Relaxed structures from a DFT study of the reaction NMe2* + H* → HNMe2 (ligand's removal by adsorbed hydrogen; following HNMe2 → NMe2* + H*) on bare Mo(110)

They can include metastable forms and reference structures, such as a clean host or a free molecule. Learned potentials proposed many of the starting structures, and made any amorphous part.

A slab (C2H7Mo64N), relaxed in r2SCAN+rVV10 with the first 32 atoms held:
74
Lattice="10.8912 0 0 -3.6304 10.2683 0 0 0 22.5" pbc="T T F"
Mo 0.908 1.284 6
Mo 3.63 1.284 6
Mo 6.353 1.284 6
Mo 9.076 1.284 6
Mo 0 3.851 6
Mo 2.723 3.851 6
Mo 5.446 3.851 6
Mo 8.168 3.851 6
Mo -0.908 6.418 6
Mo 1.815 6.418 6
Mo 4.538 6.418 6
Mo 7.261 6.418 6
Mo -1.815 8.985 6
Mo 0.908 8.985 6
Mo 3.63 8.985 6
Mo 6.353 8.985 6
Mo 0 0 8.223
Mo 2.723 0 8.223
Mo 5.446 0 8.223
Mo 8.168 0 8.223
Mo -0.908 2.567 8.223
Mo 1.815 2.567 8.223
Mo 4.538 2.567 8.223
Mo 7.261 2.567 8.223
Mo -1.815 5.134 8.223
Mo 0.908 5.134 8.223
Mo 3.63 5.134 8.223
Mo 6.353 5.134 8.223
Mo -2.723 7.701 8.223
Mo 0 7.701 8.223
Mo 2.723 7.701 8.223
Mo 5.446 7.701 8.223
Mo -0.002 3.851 10.448
Mo 8.182 3.85 10.448
Mo 1.813 6.417 10.449
Mo 4.537 6.417 10.441
Mo 3.633 8.984 10.439
Mo 0.905 1.288 10.456
Mo 3.617 1.283 10.454
Mo 6.346 1.296 10.467
Mo 9.07 1.296 10.453
Mo 2.725 3.84 10.456
Mo 5.462 3.84 10.461
Mo -0.904 6.419 10.46
Mo 7.261 6.421 10.459
Mo -1.816 8.977 10.456
Mo 0.91 8.981 10.455
Mo 6.356 8.986 10.45
Mo 10.882 0.01 12.583
Mo 1.822 2.576 12.605
Mo 9.96 2.575 12.589
Mo -1.801 5.125 12.585
Mo 0.91 5.128 12.589
Mo 3.611 5.148 12.571
Mo 6.353 5.154 12.555
Mo -2.705 7.713 12.586
Mo -0.008 7.7 12.593
Mo 2.738 7.682 12.585
Mo 5.435 7.712 12.582
Mo 1.843 10.218 12.552
Mo -0.908 10.263 12.604
Mo 4.562 10.252 12.577
Mo 7.242 2.514 12.686
Mo 4.562 2.616 12.701
H 3.09 1.663 13.727
N 5.914 2.551 14.427
H 5.785 0.426 14.746
H 6.031 4.671 14.771
C 5.852 1.376 15.306
C 5.958 3.717 15.321
H 6.757 1.29 15.92
H 5.043 3.789 15.923
H 4.974 1.429 15.961
H 6.825 3.66 15.989

A slab (C2H7Mo64N), relaxed in r2SCAN+rVV10 with the first 32 atoms held:
74
Lattice="10.8912 0 0 -3.6304 10.2683 0 0 0 22.5" pbc="T T F"
Mo 0.908 1.284 6
Mo 3.63 1.284 6
Mo 6.353 1.284 6
Mo 9.076 1.284 6
Mo 0 3.851 6
Mo 2.723 3.851 6
Mo 5.446 3.851 6
Mo 8.168 3.851 6
Mo -0.908 6.418 6
Mo 1.815 6.418 6
Mo 4.538 6.418 6
Mo 7.261 6.418 6
Mo -1.815 8.985 6
Mo 0.908 8.985 6
Mo 3.63 8.985 6
Mo 6.353 8.985 6
Mo 0 0 8.223
Mo 2.723 0 8.223
Mo 5.446 0 8.223
Mo 8.168 0 8.223
Mo -0.908 2.567 8.223
Mo 1.815 2.567 8.223
Mo 4.538 2.567 8.223
Mo 7.261 2.567 8.223
Mo -1.815 5.134 8.223
Mo 0.908 5.134 8.223
Mo 3.63 5.134 8.223
Mo 6.353 5.134 8.223
Mo -2.723 7.701 8.223
Mo 0 7.701 8.223
Mo 2.723 7.701 8.223
Mo 5.446 7.701 8.223
Mo 0.908 1.285 10.44
Mo 9.078 1.281 10.438
Mo 0 3.853 10.449
Mo 1.815 6.419 10.449
Mo 0.913 8.972 10.449
Mo 3.645 1.272 10.461
Mo 6.339 1.286 10.467
Mo 2.733 3.852 10.456
Mo 5.441 3.863 10.454
Mo 8.173 3.85 10.456
Mo -0.907 6.414 10.46
Mo 4.533 6.419 10.456
Mo 7.267 6.421 10.456
Mo -1.819 8.983 10.458
Mo 3.617 8.987 10.454
Mo 6.353 8.983 10.451
Mo 10.878 0.006 12.582
Mo -0.884 2.558 12.585
Mo 1.795 2.581 12.572
Mo 7.318 2.557 12.552
Mo -1.818 5.143 12.593
Mo 0.915 5.134 12.589
Mo 3.624 5.124 12.605
Mo 6.359 5.135 12.604
Mo 0.014 7.692 12.584
Mo 2.708 7.721 12.59
Mo 5.433 7.706 12.583
Mo 8.164 7.679 12.586
Mo -0.926 10.262 12.555
Mo 4.561 10.251 12.577
Mo 5.489 0.035 12.686
Mo 4.5 2.528 12.701
H 4.907 4.233 13.727
N 5.009 1.275 14.427
H 6.967 2.111 14.749
H 3.052 0.45 14.77
C 3.925 0.843 15.32
C 6.095 1.726 15.307
H 6.48 0.901 15.92
H 3.548 1.68 15.92
H 4.269 0.046 15.99
H 5.75 2.533 15.965

A slab (C2H7Mo64N), relaxed in r2SCAN+rVV10 with the first 32 atoms held:
74
Lattice="10.8912 0 0 -3.6304 10.2683 0 0 0 22.5" pbc="T T F"
Mo 0.908 1.284 6
Mo 3.63 1.284 6
Mo 6.353 1.284 6
Mo 9.076 1.284 6
Mo 0 3.851 6
Mo 2.723 3.851 6
Mo 5.446 3.851 6
Mo 8.168 3.851 6
Mo -0.908 6.418 6
Mo 1.815 6.418 6
Mo 4.538 6.418 6
Mo 7.261 6.418 6
Mo -1.815 8.985 6
Mo 0.908 8.985 6
Mo 3.63 8.985 6
Mo 6.353 8.985 6
Mo 0 0 8.223
Mo 2.723 0 8.223
Mo 5.446 0 8.223
Mo 8.168 0 8.223
Mo -0.908 2.567 8.223
Mo 1.815 2.567 8.223
Mo 4.538 2.567 8.223
Mo 7.261 2.567 8.223
Mo -1.815 5.134 8.223
Mo 0.908 5.134 8.223
Mo 3.63 5.134 8.223
Mo 6.353 5.134 8.223
Mo -2.723 7.701 8.223
Mo 0 7.701 8.223
Mo 2.723 7.701 8.223
Mo 5.446 7.701 8.223
Mo 0.894 1.287 10.447
Mo 8.176 3.851 10.447
Mo 1.813 6.419 10.44
Mo 0.911 8.979 10.44
Mo 3.633 8.983 10.448
Mo 3.618 1.298 10.47
Mo 6.349 1.294 10.458
Mo 9.077 1.286 10.453
Mo 0.006 3.841 10.454
Mo 2.73 3.841 10.463
Mo 5.458 3.85 10.451
Mo -0.909 6.418 10.452
Mo 4.536 6.42 10.455
Mo 7.263 6.419 10.46
Mo -1.815 8.982 10.456
Mo 6.351 8.983 10.458
Mo 10.883 0.008 12.588
Mo -0.892 2.554 12.591
Mo 7.241 2.56 12.615
Mo 0.891 5.147 12.571
Mo 6.36 5.125 12.581
Mo 9.071 5.121 12.584
Mo 3.632 5.167 12.557
Mo 0.017 7.696 12.578
Mo 2.715 7.725 12.587
Mo 5.463 7.702 12.593
Mo 8.161 7.69 12.589
Mo -0.921 10.247 12.556
Mo 1.854 10.246 12.589
Mo 4.567 10.25 12.584
Mo 4.506 2.537 12.691
Mo 1.824 2.617 12.685
H 5.839 1.632 13.747
N 3.136 2.578 14.421
H 3.061 0.453 14.747
H 3.22 4.701 14.755
C 3.105 1.405 15.304
C 3.191 3.746 15.31
H 4.015 1.346 15.914
H 4.084 3.707 15.945
H 2.299 3.804 15.946
H 2.228 1.437 15.961

A slab (C2H7Mo64N), relaxed in r2SCAN+rVV10 with the first 32 atoms held:
74
Lattice="10.8912 0 0 -3.6304 10.2683 0 0 0 22.5" pbc="T T F"
Mo 0.908 1.284 6
Mo 3.63 1.284 6
Mo 6.353 1.284 6
Mo 9.076 1.284 6
Mo 0 3.851 6
Mo 2.723 3.851 6
Mo 5.446 3.851 6
Mo 8.168 3.851 6
Mo -0.908 6.418 6
Mo 1.815 6.418 6
Mo 4.538 6.418 6
Mo 7.261 6.418 6
Mo -1.815 8.985 6
Mo 0.908 8.985 6
Mo 3.63 8.985 6
Mo 6.353 8.985 6
Mo 0 0 8.223
Mo 2.723 0 8.223
Mo 5.446 0 8.223
Mo 8.168 0 8.223
Mo -0.908 2.567 8.223
Mo 1.815 2.567 8.223
Mo 4.538 2.567 8.223
Mo 7.261 2.567 8.223
Mo -1.815 5.134 8.223
Mo 0.908 5.134 8.223
Mo 3.63 5.134 8.223
Mo 6.353 5.134 8.223
Mo -2.723 7.701 8.223
Mo 0 7.701 8.223
Mo 2.723 7.701 8.223
Mo 5.446 7.701 8.223
Mo 0.894 1.284 10.45
Mo 9.077 1.283 10.449
Mo -0.91 6.417 10.45
Mo 1.812 6.418 10.439
Mo 0.909 8.985 10.44
Mo 3.633 8.986 10.449
Mo 3.615 1.293 10.461
Mo 6.351 1.294 10.456
Mo 0.006 3.838 10.453
Mo 2.729 3.838 10.468
Mo 8.171 3.846 10.455
Mo 5.459 3.851 10.454
Mo 4.536 6.422 10.456
Mo 7.262 6.424 10.456
Mo -1.815 8.981 10.459
Mo 6.35 8.983 10.46
Mo 8.166 0.007 12.588
Mo 10.877 0.009 12.584
Mo -0.885 2.56 12.59
Mo 7.253 2.558 12.605
Mo -1.807 5.124 12.583
Mo 0.883 5.15 12.577
Mo 6.352 5.139 12.604
Mo 3.601 5.184 12.552
Mo 0.012 7.691 12.582
Mo 2.707 7.721 12.585
Mo 5.455 7.7 12.592
Mo 8.149 7.689 12.586
Mo -0.907 10.248 12.555
Mo 1.835 10.254 12.572
Mo 4.513 2.516 12.701
Mo 1.833 2.621 12.686
H 5.985 3.47 13.726
N 3.161 2.579 14.427
H 3.311 4.702 14.749
H 3.026 0.46 14.771
C 3.113 1.413 15.32
C 3.228 3.753 15.307
H 4.03 1.332 15.917
H 2.32 3.847 15.915
H 2.249 1.477 15.993
H 4.1 3.692 15.969
